Relaxed point defects in Al4TiO8 (C2/m)

Each is one defect in a periodic cell, named by the atoms that it adds and removes. Nearby atoms may have rearranged, and its site needn't be the most stable one. Unless it was free, the lattice is the bulk crystal's, which may come from another functional.

One O vacancy (Al32O63Ti8, charge +2), loosely relaxed in r2SCAN:
103
Lattice="5.1459 -5.8694 -7.6846 -5.1459 -5.8694 7.6846 -6.5777 -5.8694 -7.6827" pbc="T T T"
Al -0.28 -10.116 -12.727
O -2.037 -10.326 -11.85
O -0.051 -8.815 -11.267
Al -1.872 -8.819 -10.502
Al -2.052 -11.739 -10.43
O -3.795 -11.739 -10.06
O -3.715 -8.832 -10.073
Al 1.177 -8.828 -9.957
Al -4.711 -13.22 -9.901
Al -4.711 -10.257 -9.902
O -1.429 -10.33 -9.478
O -1.519 -7.351 -9.435
O -5.55 -13.166 -8.364
O -5.55 -10.311 -8.365
O -5.472 -16.129 -8.317
O 0.465 -8.8 -8.343
O -5.473 -7.347 -8.317
Ti -0.608 -10.275 -7.679
Ti -0.697 -7.332 -7.687
Ti -6.576 -11.739 -7.618
O -1.787 -11.738 -7.079
O -1.819 -8.836 -7.071
O -1.859 -5.869 -7.039
O -5.794 -14.564 -6.022
O -5.794 -8.911 -6.023
O -5.806 -11.737 -5.946
O 0.154 -10.268 -5.927
O 0.136 -7.343 -5.948
O -5.684 -5.869 -5.813
Al -2.612 -11.738 -5.513
Al -2.636 -8.826 -5.511
Al -2.684 -5.868 -5.474
Al 3.224 -7.32 -5.424
Al 3.224 -4.418 -5.424
O -3.577 -13.186 -5.316
O -3.577 -10.29 -5.316
O -3.593 -7.364 -5.282
O -3.593 -4.373 -5.282
O 2.306 -8.784 -5.197
O 2.289 -5.869 -5.193
Al -5.425 -7.49 -5.043
Al 0.468 -8.802 -4.854
Al 0.447 -5.869 -4.877
Al -5.397 -13.184 -4.848
Al -5.397 -10.29 -4.847
O -7.246 -13.213 -4.164
O -1.378 -11.738 -4.188
O -7.247 -10.263 -4.165
O -1.393 -8.812 -4.212
O -7.183 -7.28 -4.166
O -1.4 -5.869 -4.206
O -5.197 -8.791 -3.582
O -5.198 -11.738 -3.534
O 0.659 -10.262 -3.48
O 0.613 -7.319 -3.489
O 0.612 -4.42 -3.489
Al -1.21 -10.277 -2.867
Al -1.222 -7.37 -2.925
Al -1.222 -4.369 -2.925
Al -7.042 -11.737 -2.818
Al -7.018 -8.788 -2.819
O -3.033 -13.216 -2.473
O -3.033 -10.26 -2.473
O -8.866 -11.739 -2.384
O -8.86 -8.775 -2.389
O -3.027 -7.335 -2.447
O -3.028 -4.402 -2.447
Al -3.968 -8.779 -2.272
Al -9.791 -13.214 -2.203
Al -3.941 -11.738 -2.24
Al -9.79 -10.263 -2.203
O -0.885 -8.805 -1.769
O -6.574 -7.278 -1.793
O -0.886 -2.934 -1.77
O -0.868 -11.739 -1.725
O -6.664 -10.256 -1.75
O -1.159 -5.87 -1.682
Al -3.015 -5.868 -1.478
O -4.706 -11.738 -0.65
O -4.681 -8.806 -0.658
O -4.475 -5.869 -0.499
Ti -0.012 -11.738 -0.053
Ti -0.133 -8.797 -0.051
Ti -0.133 -2.94 -0.052
Ti -5.843 -10.274 -0.003
Ti -5.753 -7.332 0.006
O -6.965 -8.771 0.614
O -1.264 -7.324 0.615
O -1.263 -4.414 0.615
O -1.146 -10.288 0.68
O -1.146 -1.449 0.68
O -5.01 -10.265 1.736
O -4.992 -7.339 1.758
Al -7.782 -8.78 2.173
Al -1.937 -7.342 2.256
Al -1.937 -4.395 2.255
O -2.839 -8.824 2.488
O -2.85 -5.869 2.471
Al -4.677 -8.807 2.83
Al -4.667 -5.869 2.854
O -6.539 -8.795 3.473
O -4.487 -7.346 4.204
Al -6.356 -7.332 4.817

One O vacancy (Al32O63Ti8), loosely relaxed in r2SCAN:
103
Lattice="5.1459 -5.8694 -7.6846 -5.1459 -5.8694 7.6846 -6.5777 -5.8694 -7.6827" pbc="T T T"
Al -0.234 -10.282 -12.549
O -2.097 -10.27 -11.858
O -0.044 -8.803 -11.188
Al -1.893 -11.738 -10.519
Al -1.896 -8.803 -10.512
O -3.724 -11.739 -10.109
O -3.724 -8.803 -10.107
Al -4.653 -13.207 -9.904
Al -4.653 -10.271 -9.904
Al 1.215 -8.808 -9.913
O -1.55 -10.269 -9.422
O -1.554 -7.328 -9.406
O -5.434 -16.142 -8.326
O -5.43 -13.206 -8.324
O -5.43 -10.273 -8.324
O 0.438 -8.814 -8.325
O -5.434 -7.336 -8.325
Ti -0.718 -10.282 -7.686
Ti -0.69 -7.352 -7.675
Ti 5.138 -5.869 -7.683
O -1.864 -11.74 -7.036
O -1.864 -8.797 -7.043
O -5.74 -14.677 -5.943
O -5.741 -11.739 -5.94
O 0.118 -10.273 -5.946
O -5.74 -8.802 -5.943
O 0.115 -7.33 -5.938
O -5.765 -5.869 -5.946
Al -2.533 -5.869 -5.619
Al -2.643 -11.739 -5.453
Al -2.643 -8.79 -5.464
Al 3.227 -7.338 -5.456
Al 3.226 -4.402 -5.457
O 2.291 -8.804 -5.256
O -3.552 -7.309 -5.288
O 2.295 -5.871 -5.255
O -3.553 -4.431 -5.286
O -3.567 -13.212 -5.249
O -3.567 -10.266 -5.25
Al -5.398 -13.21 -4.856
Al -5.398 -10.27 -4.854
Al -5.379 -7.327 -4.866
Al 0.462 -8.812 -4.847
Al 0.466 -5.869 -4.843
O -7.243 -13.208 -4.167
O -1.383 -11.74 -4.173
O -7.243 -10.27 -4.168
O -1.384 -8.806 -4.177
O -7.242 -7.339 -4.172
O -1.365 -5.871 -4.184
O -5.198 -11.74 -3.499
O 0.667 -10.273 -3.506
O -5.19 -8.806 -3.505
O 0.672 -7.343 -3.509
O -5.201 -5.87 -3.513
O 0.672 -4.397 -3.507
Al -7.042 -11.738 -2.82
Al -1.18 -10.272 -2.827
Al -7.041 -8.805 -2.826
Al -1.18 -7.332 -2.842
Al -1.18 -4.407 -2.843
O -3.014 -13.202 -2.408
O -8.873 -11.74 -2.424
O -3.012 -10.276 -2.409
O -8.87 -8.805 -2.424
O -3.005 -7.338 -2.435
O -3.005 -4.402 -2.434
Al -9.802 -13.207 -2.22
Al -3.951 -11.738 -2.211
Al -9.801 -10.272 -2.22
Al -3.931 -8.801 -2.23
Al -3.933 -5.87 -2.247
O -0.833 -11.739 -1.741
O -6.701 -10.281 -1.72
O -0.834 -8.802 -1.743
O -6.696 -7.339 -1.738
O -0.831 -5.869 -1.744
O -0.834 -2.938 -1.742
O -4.716 -5.872 -0.658
O -4.741 -11.738 -0.623
O -4.704 -8.793 -0.64
Ti -5.84 -10.25 0.009
Ti -0.003 -8.804 -0.001
Ti -5.858 -7.329 -0.003
Ti -0.002 -5.87 -0.002
Ti -0.003 -2.936 -0.002
O -1.156 -10.267 0.64
O -7.014 -8.813 0.642
O -1.147 -7.336 0.649
O -1.147 -4.404 0.649
O -1.155 -1.472 0.64
O -5.033 -10.28 1.745
O -5.028 -7.338 1.74
Al -7.789 -8.819 2.222
Al -1.923 -7.338 2.23
Al -1.923 -4.402 2.23
O -2.856 -8.805 2.428
O -2.852 -5.87 2.432
Al -4.685 -8.801 2.838
Al -4.684 -5.87 2.831
O -6.53 -8.801 3.508
O -4.48 -7.336 4.178
Al -6.327 -7.336 4.859

One O vacancy (Al32O63Ti8, charge +1, atomic moments summing to 0.9 μB), loosely relaxed in r2SCAN:
103
Lattice="5.1459 -5.8694 -7.6846 -5.1459 -5.8694 7.6846 -6.5777 -5.8694 -7.6827" pbc="T T T"
Al -0.199 -10.065 -12.337
O -2.032 -10.308 -11.899
O -0.032 -8.741 -11.115
Al -1.918 -11.737 -10.52
Al -1.91 -8.766 -10.457
O -3.727 -11.738 -10.135
O -3.728 -8.809 -10.122
Al -4.662 -13.202 -9.912
Al -4.662 -10.274 -9.912
Al 1.249 -8.785 -9.845
O -1.52 -10.275 -9.466
O -1.569 -7.318 -9.4
O -5.427 -16.202 -8.334
O -5.411 -13.218 -8.332
O -5.41 -10.257 -8.332
O 0.453 -8.794 -8.298
O -5.426 -7.275 -8.334
Ti -6.556 -14.643 -7.678
Ti -0.704 -10.268 -7.683
Ti -6.556 -8.832 -7.678
Ti -0.712 -7.33 -7.67
O -1.863 -11.738 -7.061
O -1.878 -8.809 -7.056
O -1.87 -5.869 -7.02
O 0.13 -10.267 -5.955
O -5.722 -14.671 -5.902
O -5.759 -11.737 -5.939
O -5.721 -8.803 -5.902
O 0.119 -7.329 -5.937
Al -2.651 -11.738 -5.492
Al -2.668 -8.8 -5.497
Al 3.235 -7.323 -5.453
Al -2.645 -5.868 -5.453
Al 3.235 -4.415 -5.453
O -3.578 -13.202 -5.256
O -3.578 -10.273 -5.256
O -3.635 -7.318 -5.302
O -3.636 -4.418 -5.302
O 2.305 -8.785 -5.248
O 2.294 -5.869 -5.229
Al -5.406 -13.164 -4.851
Al -5.406 -10.31 -4.851
Al 0.472 -8.794 -4.87
Al 0.46 -5.87 -4.848
Al -5.344 -7.541 -4.652
O -7.241 -13.217 -4.16
O -1.381 -11.739 -4.221
O -7.241 -10.259 -4.16
O -1.405 -8.788 -4.206
O -7.177 -7.3 -4.213
O -1.401 -5.869 -4.176
O -5.165 -5.869 -3.667
O -5.207 -11.738 -3.506
O 0.65 -10.264 -3.517
O 0.649 -7.338 -3.503
O 0.649 -4.4 -3.503
O -5.177 -8.866 -3.431
Al -1.206 -10.225 -2.923
Al -7.053 -11.737 -2.813
Al -7.056 -8.84 -2.773
Al -1.18 -7.334 -2.825
Al -1.18 -4.404 -2.825
O -8.881 -11.738 -2.457
O -3.026 -7.341 -2.466
O -3.026 -4.397 -2.466
O -3 -13.193 -2.44
O -3 -10.284 -2.44
O -8.874 -8.798 -2.437
Al -3.938 -5.869 -2.258
Al -9.802 -13.206 -2.235
Al -3.945 -11.739 -2.232
Al -9.802 -10.27 -2.234
Al -3.896 -8.823 -2.16
O -0.911 -11.739 -1.85
O -6.666 -7.331 -1.781
O -6.715 -10.288 -1.716
O -0.852 -8.824 -1.741
O -0.859 -5.869 -1.741
O -0.851 -2.915 -1.741
O -4.714 -5.869 -0.688
O -4.706 -11.738 -0.649
O -4.693 -8.813 -0.614
Ti -0.135 -11.739 -0.268
Ti -5.858 -10.276 0.015
Ti -5.85 -7.339 0.002
Ti -0.025 -5.868 -0.002
O -7.024 -8.798 0.629
O -1.044 -10.362 0.714
O -1.169 -7.367 0.656
O -1.169 -4.37 0.656
O -1.044 -1.375 0.715
O -5.027 -10.278 1.748
O -5.016 -7.341 1.73
Al -7.815 -8.806 2.188
Al -1.925 -7.342 2.235
Al -1.925 -4.395 2.235
O -2.841 -8.822 2.437
O -2.848 -5.869 2.436
Al -4.673 -8.814 2.815
Al -4.675 -5.869 2.811
O -6.551 -8.819 3.478
O -4.496 -7.343 4.168
Al -6.352 -7.384 4.762

V in place of one Al atom (Al31O64Ti8V, atomic moments summing to 1.9 μB), loosely relaxed in r2SCAN:
104
Lattice="5.1459 -5.8694 -7.6846 -5.1459 -5.8694 7.6846 -6.5777 -5.8694 -7.6827" pbc="T T T"
Al -0.244 -10.254 -12.559
O -2.086 -10.174 -11.898
O -0.039 -8.789 -11.203
V -1.906 -11.731 -10.501
Al -1.9 -8.771 -10.534
O -3.818 -11.742 -10.061
O -3.735 -8.799 -10.112
Al -4.69 -13.232 -9.896
Al -4.691 -10.25 -9.9
Al 1.207 -8.8 -9.912
O -1.534 -10.186 -9.403
O -1.543 -7.327 -9.428
O -5.439 -16.146 -8.322
O -5.45 -13.213 -8.315
O -5.45 -10.265 -8.317
O 0.454 -8.798 -8.319
O -5.439 -7.333 -8.322
Ti -0.69 -10.266 -7.666
Ti -0.709 -7.336 -7.688
O -1.849 -11.736 -7.05
O -1.848 -8.803 -7.037
O -1.854 -5.873 -7.044
O -5.733 -14.659 -5.962
O -5.745 -11.738 -5.95
O -5.737 -8.817 -5.958
O 0.126 -10.273 -5.938
O 0.127 -7.335 -5.945
O -5.77 -5.87 -5.934
Al -2.63 -11.739 -5.47
Al -2.637 -8.807 -5.465
Al 3.216 -7.347 -5.464
Al -2.638 -5.87 -5.467
Al 3.214 -4.389 -5.466
O -3.562 -13.202 -5.27
O -3.563 -10.276 -5.269
O 2.285 -8.81 -5.254
O -3.565 -7.34 -5.277
O -3.565 -4.4 -5.278
O 2.308 -5.869 -5.231
Al -5.389 -13.201 -4.864
Al -5.39 -10.277 -4.862
Al 0.46 -8.803 -4.853
Al -5.388 -7.354 -4.871
Al 0.464 -5.871 -4.857
O -7.242 -13.192 -4.179
O -1.379 -11.739 -4.181
O -7.242 -10.284 -4.177
O -1.382 -8.807 -4.181
O -7.233 -7.421 -4.202
O -1.385 -5.871 -4.179
O -5.191 -11.739 -3.516
O 0.661 -10.276 -3.504
O -5.185 -8.818 -3.516
O 0.653 -7.345 -3.512
O -5.14 -5.869 -3.549
O 0.652 -4.395 -3.513
Al -7.039 -11.739 -2.833
Al -1.182 -10.272 -2.83
Al -7.046 -8.837 -2.843
Al -1.184 -7.339 -2.833
Al -1.184 -4.399 -2.833
O -3.007 -13.205 -2.433
O -8.872 -11.741 -2.424
O -3.007 -10.274 -2.433
O -8.883 -8.814 -2.426
O -3.006 -7.345 -2.428
O -3.006 -4.396 -2.43
Al -9.808 -13.202 -2.217
Al -3.937 -11.74 -2.23
Al -9.808 -10.28 -2.217
Al -3.939 -8.811 -2.224
Al -3.919 -5.871 -2.232
O -0.839 -11.739 -1.742
O -6.689 -10.286 -1.742
O -0.833 -8.805 -1.746
O -6.682 -7.437 -1.702
O -0.836 -5.87 -1.746
O -0.834 -2.934 -1.744
O -4.718 -5.868 -0.665
O -4.704 -11.742 -0.645
O -4.689 -8.817 -0.631
Ti -0.011 -11.739 -0.004
Ti -5.852 -10.273 -0.003
Ti -0.014 -8.805 0
Ti -5.849 -7.346 0.008
Ti -0.012 -5.87 0.001
Ti -0.014 -2.934 0.001
O -1.161 -10.271 0.638
O -1.162 -7.336 0.645
O -1.161 -4.403 0.645
O -1.161 -1.468 0.64
O -6.994 -8.814 0.651
O -5.019 -10.278 1.74
O -5.024 -7.337 1.745
Al -7.783 -8.802 2.22
Al -1.929 -7.334 2.227
Al -1.928 -4.404 2.229
O -2.864 -8.797 2.428
O -2.858 -5.869 2.435
Al -4.688 -8.807 2.828
Al -4.682 -5.873 2.84
O -6.529 -8.802 3.505
O -4.486 -7.334 4.181
Al -6.328 -7.336 4.854

V in place of one Al atom (Al31O64Ti8V, charge +1, atomic moments summing to 0.9 μB), loosely relaxed in r2SCAN:
104
Lattice="5.1459 -5.8694 -7.6846 -5.1459 -5.8694 7.6846 -6.5777 -5.8694 -7.6827" pbc="T T T"
Al -0.282 -10.276 -12.529
O -2.107 -10.276 -11.861
O -0.049 -8.813 -11.194
Al -1.902 -11.738 -10.511
Al -1.902 -8.806 -10.523
O -3.725 -11.739 -10.114
O -3.723 -8.805 -10.117
Al -4.652 -13.206 -9.903
Al -4.652 -10.271 -9.903
Al 1.214 -8.803 -9.921
O -1.543 -10.269 -9.426
O -1.532 -7.337 -9.438
O -5.418 -16.142 -8.324
O -5.427 -13.206 -8.324
O -5.428 -10.271 -8.324
O 0.448 -8.801 -8.327
O -5.417 -7.336 -8.324
Ti -6.559 -14.677 -7.672
Ti -6.57 -11.739 -7.664
Ti -0.732 -10.282 -7.683
Ti -6.559 -8.8 -7.672
Ti -0.676 -7.381 -7.733
Ti -6.566 -5.87 -7.684
O -1.977 -5.869 -7.181
O -1.87 -8.8 -7.059
O -1.873 -11.738 -7.042
O -5.723 -14.682 -5.938
O -5.735 -11.739 -5.939
O 0.09 -10.264 -5.941
O -5.723 -8.795 -5.938
O 0.033 -7.305 -5.929
O -5.712 -5.869 -5.938
Al -2.603 -8.847 -5.463
Al 3.218 -7.336 -5.468
V -2.565 -5.869 -5.522
Al 3.218 -4.402 -5.468
Al -2.637 -11.739 -5.447
O -3.567 -10.278 -5.25
O 2.269 -8.794 -5.275
O -3.553 -7.367 -5.255
O 2.283 -5.869 -5.274
O -3.553 -4.372 -5.254
O -3.567 -13.2 -5.25
Al -5.399 -13.209 -4.855
Al -5.399 -10.269 -4.856
Al 0.448 -8.8 -4.846
Al -5.428 -7.333 -4.845
Al 0.485 -5.87 -4.838
O -7.249 -13.214 -4.182
O -1.381 -11.739 -4.169
O -7.249 -10.263 -4.182
O -1.383 -8.804 -4.158
O -7.253 -7.332 -4.177
O -1.392 -5.869 -4.121
O -5.199 -11.739 -3.508
O 0.667 -10.269 -3.509
O -5.195 -8.795 -3.51
O 0.659 -7.329 -3.505
O -5.192 -5.87 -3.509
O 0.659 -4.41 -3.506
Al -7.043 -11.738 -2.846
Al -1.175 -10.278 -2.816
Al -7.048 -8.8 -2.838
Al -1.174 -7.358 -2.773
Al -1.174 -4.381 -2.773
O -3.008 -13.203 -2.424
O -8.864 -11.739 -2.434
O -3.008 -10.274 -2.424
O -8.87 -8.803 -2.432
O -3.009 -7.336 -2.424
O -3.008 -4.403 -2.424
Al -9.797 -13.205 -2.225
Al -3.939 -11.739 -2.228
Al -9.797 -10.273 -2.225
Al -3.932 -8.805 -2.237
Al -3.94 -5.869 -2.219
O -6.678 -10.271 -1.753
O -0.824 -11.739 -1.733
O -0.83 -8.819 -1.724
O -6.689 -7.338 -1.741
O -0.836 -5.87 -1.726
O -0.829 -2.92 -1.724
O -4.712 -11.738 -0.635
O -4.699 -8.806 -0.643
O -4.721 -5.869 -0.637
Ti -5.823 -10.227 -0.048
Ti -5.878 -7.325 0.002
O -7.016 -8.808 0.626
O -1.13 -10.276 0.652
O -1.136 -7.343 0.652
O -1.136 -4.396 0.652
O -1.131 -1.463 0.652
O -5.056 -7.344 1.744
O -5.113 -10.303 1.756
Al -7.749 -8.762 2.222
Al -1.938 -7.341 2.219
Al -1.938 -4.397 2.219
O -2.876 -8.814 2.409
O -2.866 -5.869 2.415
Al -4.697 -8.809 2.838
Al -4.688 -5.87 2.835
O -6.529 -8.805 3.527
O -4.479 -7.339 4.175
Al -6.32 -7.33 4.868

V in place of one Al atom (Al79O160Ti20V, charge +2), loosely relaxed in r2SCAN:
260
Lattice="0 14.6735 0 -11.0077 7.3368 7.6855 1.4317 0 15.3673" pbc="T T T"
Ti 0 5.876 -0.001
Ti 0 8.797 -0.001
Al -1.946 1.465 2.207
Al -1.936 4.407 2.211
Al -1.919 7.337 2.23
Al -1.936 10.266 2.211
Al -1.945 13.207 2.207
O -2.852 2.937 2.434
O -2.851 5.874 2.432
O -2.851 8.8 2.432
O -2.852 11.736 2.434
O -2.859 14.673 2.442
O -0.676 1.477 3.503
O -0.67 4.407 3.498
O -0.66 7.337 3.515
O -0.67 10.266 3.498
O -0.676 13.194 3.503
O -4.467 4.395 4.184
O -4.468 7.337 4.185
O -4.467 10.278 4.184
O -4.486 13.209 4.169
O -4.486 16.138 4.169
Al -0.487 3 4.784
Al -0.487 11.675 4.783
Al -6.309 4.398 4.869
Al -0.459 5.88 4.858
Al -6.305 7.337 4.873
Al -0.458 8.794 4.858
Al -6.309 10.275 4.869
Al -6.329 13.208 4.861
Al -6.329 16.138 4.861
V -0.456 14.674 4.988
O -2.326 14.673 5.249
O -2.282 2.925 5.266
O -2.279 5.868 5.267
O -2.279 8.805 5.267
O -2.282 11.748 5.266
Al -3.218 4.407 5.47
Al -3.214 7.337 5.468
Al -3.218 10.266 5.47
Al -3.276 13.175 5.462
Al -3.276 16.172 5.462
O -0.175 1.413 5.92
O -0.116 4.385 5.945
O -0.116 10.288 5.945
O -5.959 11.747 5.95
O -0.175 13.261 5.919
O -5.964 14.673 5.946
O -5.96 17.599 5.95
O -5.961 5.866 5.956
O -0.102 7.337 5.953
O -5.961 8.807 5.956
O -9.859 14.673 7.044
O -3.983 4.396 7.053
O -3.983 7.337 7.053
O -9.853 8.804 7.071
O -3.983 10.278 7.053
O -9.858 11.737 7.054
O -3.984 13.211 7.058
O -3.984 16.136 7.058
O -9.858 17.609 7.054
O -9.853 20.543 7.071
Ti 0.713 4.417 7.69
Ti -5.129 5.87 7.693
Ti -11.005 7.336 7.691
Ti -5.129 8.803 7.693
Ti 0.712 10.257 7.69
Ti -5.143 11.734 7.698
Ti -5.153 14.673 7.699
Ti -5.143 17.613 7.698
O -0.396 2.882 8.346
O -0.423 5.856 8.328
O -6.282 7.337 8.334
O -0.423 8.818 8.328
O -6.287 10.271 8.334
O -0.396 11.792 8.346
O -6.292 13.204 8.333
O -6.292 16.142 8.333
O -6.287 19.076 8.334
O -0.356 14.673 8.37
O -4.299 5.866 9.431
O -4.299 8.807 9.431
O -10.177 10.281 9.435
O -4.304 11.743 9.431
O -10.173 13.211 9.425
O -4.31 14.673 9.432
O -10.173 16.135 9.425
O -4.304 17.604 9.431
O -10.176 19.065 9.434
O -10.175 7.336 9.456
Al -1.2 2.93 9.927
Al -1.203 5.867 9.917
Al -7.054 7.337 9.914
Al -1.203 8.806 9.917
Al -7.057 10.27 9.916
Al -1.2 11.743 9.927
Al -7.065 13.206 9.917
Al -1.196 14.673 9.935
Al -7.065 16.141 9.917
Al -7.057 19.077 9.916
O -2.124 4.396 10.109
O -7.996 5.872 10.129
O -2.125 7.337 10.109
O -7.996 8.801 10.129
O -2.124 10.277 10.109
O -7.996 11.734 10.125
O -2.125 13.211 10.121
O -7.997 14.673 10.123
O -2.125 16.136 10.121
O -7.996 17.613 10.125
Al -3.958 4.398 10.518
Al -3.956 7.337 10.516
Al -9.821 8.821 10.487
Al -3.958 10.275 10.518
Al -9.82 11.755 10.497
Al -3.964 13.208 10.522
Al -9.824 14.673 10.511
Al -3.964 16.139 10.522
Al -9.82 17.591 10.497
Al -9.821 20.525 10.487
O 0.076 2.922 11.195
O -5.802 4.403 11.197
O 0.064 5.863 11.189
O -5.8 7.337 11.197
O 0.064 8.81 11.189
O -5.802 10.271 11.197
O 0.076 11.751 11.195
O -5.809 13.205 11.199
O 0.087 14.673 11.201
O -5.809 16.142 11.199
O -3.752 5.869 11.864
O -9.638 7.337 11.909
O -3.752 8.804 11.864
O -9.653 10.242 11.88
O -3.757 11.74 11.864
O -9.63 13.197 11.866
O -3.761 14.673 11.866
O -9.63 16.15 11.866
O -3.757 17.606 11.864
O -9.652 19.105 11.88
Al -5.586 5.867 12.542
Al 0.257 7.337 12.542
Al -5.586 8.806 12.542
Al -5.601 11.738 12.544
Al -5.606 14.673 12.545
Al -5.601 17.609 12.544
Al 0.252 1.471 12.564
Al 0.251 4.408 12.551
Al 0.251 10.265 12.55
Al 0.252 13.202 12.564
O -1.571 4.4 12.942
O -7.427 5.864 12.936
O -1.568 7.337 12.941
O -7.426 8.81 12.936
O -1.571 10.273 12.942
O -7.441 11.735 12.944
O -1.572 13.207 12.945
O -7.44 14.673 12.949
O -1.572 16.139 12.944
O -7.441 17.611 12.944
Al -8.361 10.27 13.132
Al -8.363 13.205 13.141
Al -8.363 16.142 13.141
Al -8.361 19.077 13.132
Al -2.505 2.934 13.151
Al -2.5 5.87 13.153
Al -8.309 7.337 13.171
Al -2.5 8.803 13.153
Al -2.505 11.739 13.151
Al -2.508 14.673 13.151
O 0.602 2.938 13.636
O -5.258 4.402 13.633
O 0.605 5.871 13.629
O -5.266 7.337 13.634
O 0.605 8.802 13.629
O -5.258 10.271 13.633
O 0.603 11.735 13.635
O -5.265 13.205 13.633
O 0.605 14.673 13.643
O -5.265 16.142 13.633
O -3.279 2.935 14.732
O -3.28 5.871 14.731
O -9.147 7.337 14.721
O -3.28 8.802 14.731
O -9.16 10.219 14.706
O -3.279 11.738 14.732
O -9.144 13.189 14.728
O -3.282 14.673 14.731
O -9.144 16.158 14.728
O -9.16 19.128 14.706
Ti 1.428 2.944 15.367
Ti -4.426 4.403 15.373
Ti -4.425 7.337 15.377
Ti -4.427 10.271 15.373
Ti 1.428 11.729 15.367
Ti -4.432 13.205 15.369
Ti -10.278 14.673 15.373
Ti -4.432 16.142 15.369
Ti -10.165 8.819 15.545
Ti -10.165 20.528 15.544
O 0.287 1.465 16.013
O 0.283 4.403 16.007
O -5.581 5.869 16.019
O 0.285 7.336 16.013
O -5.582 8.804 16.019
O 0.283 10.27 16.007
O -5.578 11.736 16.015
O 0.287 13.207 16.013
O -5.578 14.673 16.014
O -5.578 17.611 16.015
O -3.595 4.406 17.114
O -3.601 7.337 17.118
O -3.595 10.267 17.114
O -9.451 11.721 17.109
O -3.595 13.203 17.108
O -9.458 14.673 17.105
O -3.595 16.144 17.108
O -9.452 17.626 17.109
O -9.382 8.793 17.174
O -9.382 20.554 17.174
Al -6.328 5.866 17.613
Al -6.328 8.807 17.613
Al -6.342 11.741 17.6
Al -6.354 14.673 17.594
Al -6.342 17.605 17.6
O -7.26 7.337 17.834
O -7.27 10.272 17.819
O -7.284 13.204 17.798
O -7.284 16.143 17.797
O -7.27 19.075 17.818
Al -3.246 5.871 18.203
Al -3.246 8.802 18.204
Al -3.257 11.734 18.193
Al -9.105 13.209 18.202
Al -3.267 14.673 18.186
Al -9.105 16.138 18.202
Al -3.257 17.612 18.193
Al -9.049 7.337 18.333
Al -9.076 10.307 18.268
Al -9.076 19.039 18.268
O -5.08 5.867 18.896
O -5.08 8.806 18.896
O -5.091 11.739 18.885
O -5.099 14.673 18.879
O -5.091 17.607 18.885
O -8.908 14.673 19.543
O -8.887 8.807 19.59
O -8.9 11.74 19.56
O -8.9 17.606 19.56
O -8.887 20.539 19.59
O -6.707 10.277 20.649
O -6.719 13.209 20.634
O -6.719 16.137 20.634
O -6.707 19.07 20.648
O -6.704 7.336 20.656
Al -7.637 11.741 20.848
Al -7.651 14.673 20.83
Al -7.638 17.605 20.848
Al -7.619 8.807 20.875
Al -7.619 20.539 20.875

Pd in place of one Al atom (Al31O64PdTi8, charge -1), loosely relaxed in r2SCAN:
104
Lattice="5.1459 -5.8694 -7.6846 -5.1459 -5.8694 7.6846 -6.5777 -5.8694 -7.6827" pbc="T T T"
Al -0.248 -10.265 -12.538
O -2.088 -10.113 -11.872
O -0.019 -8.773 -11.194
Pd -1.903 -11.737 -10.54
Al -1.897 -8.713 -10.519
O -3.743 -8.775 -10.114
O -3.84 -11.736 -9.987
Al -4.68 -13.236 -9.893
Al -4.68 -10.237 -9.9
Al 1.206 -8.792 -9.877
O -1.526 -7.265 -9.424
O -1.49 -9.906 -9.251
O -5.444 -16.149 -8.316
O -5.458 -13.231 -8.314
O -5.46 -10.274 -8.332
O 0.546 -8.728 -8.25
O -5.445 -7.319 -8.329
Ti -0.725 -10.245 -7.698
Ti -6.577 -8.81 -7.68
Ti -0.692 -7.359 -7.676
Ti 5.118 -5.874 -7.684
O -1.871 -11.748 -7.069
O -1.844 -8.728 -6.972
O -1.852 -5.847 -7.036
O -5.718 -11.758 -5.963
O -5.638 -8.861 -6.03
O -5.736 -14.671 -5.948
O 0.082 -10.264 -5.902
O 0.133 -7.301 -5.921
O -5.801 -5.874 -5.927
Al -2.613 -11.749 -5.479
Al 3.195 -7.392 -5.502
Al -2.635 -5.872 -5.466
Al -2.65 -8.795 -5.432
Al 3.218 -4.398 -5.446
O -3.552 -13.209 -5.274
O -3.537 -10.289 -5.259
O 2.237 -8.837 -5.286
O -3.58 -7.327 -5.262
O -3.574 -4.407 -5.275
O 2.332 -5.888 -5.21
Al -5.373 -13.21 -4.857
Al -5.365 -10.296 -4.876
Al 0.436 -8.804 -4.86
Al -5.423 -7.387 -4.893
Al 0.473 -5.86 -4.84
O -7.215 -7.714 -4.399
O -7.239 -13.186 -4.18
O -1.387 -11.75 -4.17
O -7.233 -10.351 -4.202
O -1.396 -8.79 -4.15
O -1.39 -5.86 -4.17
O -5.117 -5.882 -3.565
O -5.171 -11.745 -3.527
O 0.646 -10.278 -3.484
O -5.156 -8.852 -3.543
O 0.648 -7.345 -3.496
O 0.659 -4.396 -3.513
Al -7.054 -8.857 -2.916
Al -7.035 -11.722 -2.842
Al -1.183 -10.271 -2.825
Al -1.186 -7.339 -2.822
Al -1.187 -4.4 -2.832
O -3 -13.202 -2.432
O -8.877 -11.733 -2.429
O -3.002 -10.274 -2.425
O -8.889 -8.824 -2.449
O -3.011 -7.342 -2.417
O -3.013 -4.395 -2.417
Al -9.82 -13.187 -2.225
Al -3.933 -11.739 -2.227
Al -9.819 -10.278 -2.213
Al -3.945 -8.813 -2.226
Al -3.932 -5.871 -2.22
O -6.683 -10.273 -1.763
O -0.824 -2.938 -1.755
O -0.846 -11.74 -1.739
O -0.845 -8.807 -1.726
O -6.692 -7.495 -1.736
O -0.847 -5.871 -1.737
O -4.738 -5.867 -0.666
O -4.689 -11.716 -0.641
O -4.692 -8.813 -0.637
Ti -5.852 -10.282 -0.012
Ti -0.018 -8.811 0.009
Ti -5.879 -7.345 -0.023
Ti 0 -5.869 -0.001
O -1.173 -10.272 0.65
O -7.008 -8.82 0.646
O -1.176 -1.482 0.599
O -1.157 -7.335 0.652
O -1.15 -4.405 0.653
O -5.008 -10.274 1.742
O -5.04 -7.335 1.738
Al -7.783 -8.813 2.217
Al -1.93 -7.334 2.23
Al -1.937 -4.407 2.226
O -2.861 -8.799 2.431
O -2.867 -5.874 2.428
Al -4.693 -8.799 2.814
Al -4.698 -5.863 2.82
O -6.532 -8.811 3.502
O -4.491 -7.331 4.173
Al -6.33 -7.339 4.849
